Relaxed structures from a DFT study of the etch step (*NH)(*O)2SiF + HF(g) + HF(g) → (*O)2SiF2···*NH2 + HF(g) (HF adding across the Si-N back bond, with a second HF as the proton's relay; NH in place of one of the site's O neighbours) on α-cristobalite SiO2(101) with 4.9 single silanols per nm²

They can include metastable forms and reference structures, such as a clean host or a free molecule. Learned potentials proposed many of the starting structures, and made any amorphous part.

A slab (F3H18NO62Si32), relaxed in r2SCAN+rVV10 with the first 40 atoms held:
116
Lattice="12.8567 0 0 -2.0524 12.6918 0 0 0 25" pbc="T T F"
H 7.08 2.814 6
H 3.353 5.987 6
H -0.375 9.16 6
H 8.755 12.333 6
H 1.73 0.184 6.474
H 10.859 3.357 6.474
H 7.132 6.53 6.474
H 3.405 9.703 6.474
O 5.86 1.102 7.332
O 2.133 4.275 7.332
O 11.262 7.448 7.332
O 7.535 10.621 7.332
Si 6.589 2.542 7.355
Si 2.862 5.715 7.355
Si -0.866 8.888 7.355
Si 8.264 12.061 7.355
Si 2.254 0.295 7.843
O 9.267 0.518 7.774
Si 11.383 3.467 7.843
O 5.539 3.691 7.774
Si 7.656 6.64 7.843
O 1.812 6.864 7.774
Si 3.929 9.813 7.843
O 10.941 10.037 7.774
O 0 2.816 7.898
O 9.129 5.989 7.898
O 5.402 9.162 7.898
O 1.675 12.335 7.898
Si 5.232 0.017 8.345
O 2.383 1.84 8.29
Si 1.505 3.19 8.345
O 11.512 5.013 8.29
Si 10.634 6.363 8.345
O 7.785 8.186 8.29
Si 6.907 9.536 8.345
O 4.058 11.358 8.29
O 7.806 2.577 8.414
O 4.078 5.75 8.414
O 0.351 8.923 8.414
O 9.481 12.096 8.414
Si 5.372 4.891 8.847
Si 9.103 1.719 8.852
O 10.408 2.67 8.869
O 6.681 5.841 8.864
Si 1.652 8.064 8.851
O 2.953 9.024 8.862
Si 10.78 11.237 8.851
O -0.774 12.192 8.864
O 5.242 0.66 9.826
O 1.537 3.863 9.807
O 10.682 6.992 9.83
O 6.945 10.175 9.826
O 5.139 4.294 10.326
O 1.48 7.48 10.343
O 10.576 10.665 10.347
O 8.912 1.149 10.368
O 0.193 2.169 11.248
Si 4.624 0.422 11.295
Si 0.931 3.612 11.275
O 9.246 5.391 11.315
Si 10.076 6.78 11.307
O 5.601 8.47 11.293
Si 6.338 9.901 11.291
O 1.83 11.683 11.32
O -0.117 4.779 11.648
O 9.08 8.006 11.639
O 5.291 11.092 11.635
O 3.621 1.614 11.685
Si 5.721 4.47 11.823
Si 9.509 1.388 11.852
O 7.193 3.805 11.9
Si 2.022 7.679 11.859
Si -1.718 10.86 11.855
O 3.493 7.042 12.035
O -0.257 10.199 11.998
O 10.974 0.756 12.056
O 9.598 2.95 12.234
O 5.886 6.027 12.209
O 2.155 9.246 12.231
O -1.56 12.424 12.223
Si 8.675 4.282 12.332
O 5.865 0.457 12.352
Si 12.527 1.111 12.355
O 2.122 3.649 12.359
O 11.246 6.773 12.417
Si 5.031 7.39 12.372
O 7.518 9.993 12.394
Si 1.265 10.584 12.376
Si 5.065 12.232 12.739
Si 3.408 2.78 12.802
O 4.735 3.709 12.85
Si -0.279 5.92 12.798
O 0.982 6.927 12.832
Si 8.836 9.129 12.778
O 10.104 10.128 12.862
N 8.494 0.561 13.025
H 9.122 0.075 13.666
O -0.197 1.752 13.841
O 8.741 4.928 13.821
H 7.938 1.625 13.949
O 5.153 7.984 13.87
O 1.309 11.177 13.88
F 4.783 11.544 14.135
H 0.688 1.782 14.231
O 3.032 2.175 14.249
H 6.036 8.114 14.236
O 8.476 8.443 14.206
H 12.139 4.356 14.333
O -0.411 5.263 14.266
H 2.122 11.135 14.389
H 8.413 4.356 14.523
H 8.958 7.652 14.462
F 7.551 2.313 14.591
H 3.759 1.809 14.777
H 6.16 1.766 15.125
F 5.364 1.339 15.419

A slab (F3H18NO62Si32), relaxed in r2SCAN+rVV10 with the first 40 atoms held:
116
Lattice="12.8567 0 0 -2.0524 12.6918 0 0 0 25" pbc="T T F"
H 7.08 2.814 6
H 3.353 5.987 6
H -0.375 9.16 6
H 8.755 12.333 6
H 1.73 0.184 6.474
H 10.859 3.357 6.474
H 7.132 6.53 6.474
H 3.405 9.703 6.474
O 5.86 1.102 7.332
O 2.133 4.275 7.332
O 11.262 7.448 7.332
O 7.535 10.621 7.332
Si 6.589 2.542 7.355
Si 2.862 5.715 7.355
Si -0.866 8.888 7.355
Si 8.264 12.061 7.355
Si 2.254 0.295 7.843
O 9.267 0.518 7.774
Si 11.383 3.467 7.843
O 5.539 3.691 7.774
Si 7.656 6.64 7.843
O 1.812 6.864 7.774
Si 3.929 9.813 7.843
O 10.941 10.037 7.774
O 0 2.816 7.898
O 9.129 5.989 7.898
O 5.402 9.162 7.898
O 1.675 12.335 7.898
Si 5.232 0.017 8.345
O 2.383 1.84 8.29
Si 1.505 3.19 8.345
O 11.512 5.013 8.29
Si 10.634 6.363 8.345
O 7.785 8.186 8.29
Si 6.907 9.536 8.345
O 4.058 11.358 8.29
O 7.806 2.577 8.414
O 4.078 5.75 8.414
O 0.351 8.923 8.414
O 9.481 12.096 8.414
Si 10.777 11.237 8.848
Si 9.103 1.72 8.853
O 10.41 2.669 8.867
Si 5.377 4.892 8.853
O 6.68 5.847 8.862
Si 1.649 8.064 8.857
O 2.953 9.021 8.863
O -0.774 12.189 8.866
O 5.258 0.639 9.832
O 1.547 3.839 9.821
O 10.68 7.033 9.808
O 6.923 10.169 9.829
O 5.195 4.301 10.345
O 10.531 10.67 10.338
O 8.91 1.161 10.371
O 1.455 7.5 10.357
O 0.183 2.126 11.238
O 9.231 5.361 11.181
Si 10.019 6.774 11.249
Si 4.612 0.403 11.286
Si 0.92 3.57 11.278
O 5.529 8.497 11.299
Si 6.296 9.914 11.29
O 1.787 11.678 11.314
O 3.604 1.613 11.623
O -0.13 4.741 11.636
O 8.999 7.972 11.601
O 5.267 11.12 11.628
Si 11.091 10.824 11.848
Si 9.49 1.402 11.862
Si 5.717 4.509 11.866
Si 1.958 7.679 11.89
O -0.303 10.167 11.947
O 10.951 0.759 12.08
O 7.202 3.901 12.054
O 3.433 7.055 12.068
O 9.609 2.97 12.22
O 5.826 6.07 12.241
Si 8.73 4.328 12.329
O 2.062 9.234 12.312
O -1.597 12.383 12.26
O 5.816 0.442 12.382
Si 12.508 1.086 12.361
O 2.082 3.588 12.4
O 11.186 6.767 12.366
Si 4.967 7.43 12.396
O 7.478 9.98 12.393
Si 1.199 10.594 12.38
Si 3.41 2.742 12.778
O 4.701 3.712 12.84
Si -0.364 5.897 12.752
O 0.923 6.867 12.835
Si 8.78 9.084 12.76
O 10.062 10.07 12.843
Si 5.047 12.243 12.757
N 8.461 0.59 13.015
H 9.072 0.14 13.697
O -0.168 1.744 13.839
O 8.935 5.04 13.778
O 5.081 8.035 13.887
O 1.293 11.181 13.882
H 7.843 1.674 13.982
H 1.1 12.106 14.057
H 0.709 1.686 14.238
O 3.117 2.019 14.196
H 9.816 4.959 14.168
O -0.753 5.218 14.18
O 8.438 8.366 14.174
F 4.83 11.556 14.157
H 8.733 7.458 14.3
H 5.954 8.192 14.261
H -0.294 4.412 14.434
F 7.478 2.322 14.639
H 3.873 1.934 14.813
H 6.131 1.972 15.275
F 5.297 1.727 15.673

A slab (F3H18NO62Si32), relaxed in r2SCAN+rVV10 with the first 40 atoms held:
116
Lattice="12.8567 0 0 -2.0524 12.6918 0 0 0 25" pbc="T T F"
H 7.08 2.814 6
H 3.353 5.987 6
H -0.375 9.16 6
H 8.755 12.333 6
H 1.73 0.184 6.474
H 10.859 3.357 6.474
H 7.132 6.53 6.474
H 3.405 9.703 6.474
O 5.86 1.102 7.332
O 2.133 4.275 7.332
O 11.262 7.448 7.332
O 7.535 10.621 7.332
Si 6.589 2.542 7.355
Si 2.862 5.715 7.355
Si -0.866 8.888 7.355
Si 8.264 12.061 7.355
Si 2.254 0.295 7.843
O 9.267 0.518 7.774
Si 11.383 3.467 7.843
O 5.539 3.691 7.774
Si 7.656 6.64 7.843
O 1.812 6.864 7.774
Si 3.929 9.813 7.843
O 10.941 10.037 7.774
O 0 2.816 7.898
O 9.129 5.989 7.898
O 5.402 9.162 7.898
O 1.675 12.335 7.898
Si 5.232 0.017 8.345
O 2.383 1.84 8.29
Si 1.505 3.19 8.345
O 11.512 5.013 8.29
Si 10.634 6.363 8.345
O 7.785 8.186 8.29
Si 6.907 9.536 8.345
O 4.058 11.358 8.29
O 7.806 2.577 8.414
O 4.078 5.75 8.414
O 0.351 8.923 8.414
O 9.481 12.096 8.414
Si 9.104 1.719 8.854
O 10.409 2.671 8.867
Si 5.377 4.891 8.854
O 6.679 5.848 8.862
Si 1.649 8.064 8.854
O 2.953 9.021 8.863
Si 10.779 11.236 8.85
O -0.774 12.191 8.865
O 5.224 0.653 9.829
O 1.536 3.861 9.808
O 10.674 7.031 9.81
O 6.935 10.169 9.828
O 5.202 4.302 10.348
O 1.456 7.489 10.349
O 10.564 10.654 10.34
O 8.918 1.16 10.374
O 0.165 2.172 11.24
O 9.207 5.39 11.206
Si 4.594 0.426 11.296
Si 0.901 3.614 11.263
Si 10.008 6.796 11.254
O 5.521 8.504 11.291
Si 6.293 9.918 11.281
O 1.796 11.687 11.337
O -0.148 4.791 11.611
O 8.999 8.007 11.596
O 5.262 11.13 11.592
O 3.595 1.629 11.675
Si 9.492 1.414 11.868
Si 5.712 4.515 11.873
Si 1.964 7.683 11.877
Si 11.097 10.851 11.857
O -0.3 10.195 12.026
O 10.954 0.787 12.111
O 7.192 3.903 12.084
O 3.433 7.049 12.068
O 9.6 2.984 12.211
O 5.833 6.08 12.235
O -1.599 12.416 12.213
Si 8.721 4.338 12.343
O 2.09 9.245 12.265
O 5.828 0.463 12.359
Si 12.518 1.118 12.365
O 2.077 3.666 12.366
O 11.17 6.795 12.377
Si 4.966 7.434 12.388
O 7.461 9.995 12.398
Si 1.218 10.598 12.401
Si -0.372 5.929 12.746
Si 5.049 12.252 12.719
Si 3.371 2.795 12.791
O 4.685 3.737 12.847
O 0.916 6.9 12.833
Si 8.776 9.115 12.759
O 10.047 10.112 12.844
N 8.459 0.589 13.014
H 9.07 0.134 13.693
O -0.117 1.754 13.843
O 8.935 5.017 13.805
O 5.081 8.048 13.878
O 1.244 11.206 13.898
H 7.733 1.609 14.024
F 4.783 11.537 14.106
H 0.784 1.717 14.196
O 2.974 2.181 14.231
H 9.831 4.962 14.167
O -0.753 5.238 14.171
H 5.959 8.192 14.248
O 8.434 8.396 14.173
H 8.769 7.505 14.323
H 2.073 11.38 14.352
H -0.253 4.466 14.451
H 3.665 1.715 14.733
F 7.235 2.12 14.706
H 5.918 1.43 15.137
F 5.108 0.974 15.362

A slab (F2H17NO62Si32), relaxed in r2SCAN+rVV10 with the first 40 atoms held:
114
Lattice="12.8567 0 0 -2.0524 12.6918 0 0 0 25" pbc="T T F"
H 7.08 2.814 6
H 3.353 5.987 6
H -0.375 9.16 6
H 8.755 12.333 6
H 1.73 0.184 6.474
H 10.859 3.357 6.474
H 7.132 6.53 6.474
H 3.405 9.703 6.474
O 5.86 1.102 7.332
O 2.133 4.275 7.332
O 11.262 7.448 7.332
O 7.535 10.621 7.332
Si 6.589 2.542 7.355
Si 2.862 5.715 7.355
Si -0.866 8.888 7.355
Si 8.264 12.061 7.355
Si 2.254 0.295 7.843
O 9.267 0.518 7.774
Si 11.383 3.467 7.843
O 5.539 3.691 7.774
Si 7.656 6.64 7.843
O 1.812 6.864 7.774
Si 3.929 9.813 7.843
O 10.941 10.037 7.774
O 0 2.816 7.898
O 9.129 5.989 7.898
O 5.402 9.162 7.898
O 1.675 12.335 7.898
Si 5.232 0.017 8.345
O 2.383 1.84 8.29
Si 1.505 3.19 8.345
O 11.512 5.013 8.29
Si 10.634 6.363 8.345
O 7.785 8.186 8.29
Si 6.907 9.536 8.345
O 4.058 11.358 8.29
O 7.806 2.577 8.414
O 4.078 5.75 8.414
O 0.351 8.923 8.414
O 9.481 12.096 8.414
Si 9.106 1.725 8.837
Si 5.374 4.891 8.845
O 10.409 2.675 8.865
O 6.68 5.842 8.864
Si 1.65 8.062 8.855
O 2.951 9.02 8.862
Si 10.774 11.238 8.854
O -0.773 12.187 8.864
O 5.284 0.637 9.838
O 1.525 3.829 9.822
O 10.714 7 9.822
O 6.937 10.139 9.846
O 8.916 1.178 10.35
O 5.16 4.28 10.324
O 1.464 7.462 10.34
O 10.507 10.709 10.356
O 0.053 2.166 11.229
O 9.09 5.497 11.212
Si 4.609 0.405 11.285
Si 0.851 3.58 11.26
Si 10.035 6.815 11.264
Si 6.346 9.987 11.341
O 1.78 11.682 11.255
O 5.459 8.631 11.403
O 3.587 1.625 11.574
O -0.183 4.766 11.597
O 9.103 8.083 11.571
O 5.565 11.351 11.693
Si 9.422 1.523 11.832
Si 5.635 4.526 11.847
Si 1.924 7.677 11.882
Si 11.051 10.909 11.869
O -0.337 10.286 11.961
O 9.586 3.107 12.117
O 7.113 3.869 12.071
O 3.409 7.094 12.117
O 10.818 0.821 12.203
O 5.786 6.098 12.157
Si 8.629 4.404 12.29
O 1.964 9.232 12.261
Si 1.187 10.632 12.347
O -1.701 12.471 12.275
Si 12.395 1.159 12.392
O 2.017 3.585 12.38
O 11.149 6.708 12.426
Si 4.946 7.47 12.422
O 5.729 0.447 12.461
O 7.508 9.931 12.462
Si 3.344 2.73 12.732
O 4.608 3.746 12.828
Si -0.364 5.865 12.781
O 0.886 6.879 12.824
Si 8.844 9.104 12.797
O 10.075 10.144 12.902
N 8.185 0.97 12.958
H 7.495 1.721 13.021
Si 4.806 12.044 12.951
F 3.775 10.807 13.257
O -0.255 1.87 13.845
O 8.807 5.103 13.752
O 1.198 11.315 13.832
H 8.606 0.897 13.882
O 5.123 7.923 13.962
O 3.028 1.985 14.145
H 3.249 1.047 14.204
H 0.649 1.888 14.188
H -0.617 4.19 14.233
O -0.516 5.147 14.22
O 8.563 8.311 14.184
H 8.998 7.461 14.306
H 6.006 8.153 14.268
H 2.021 11.138 14.301
H 8.451 4.67 14.529
F 5.295 12.017 14.488
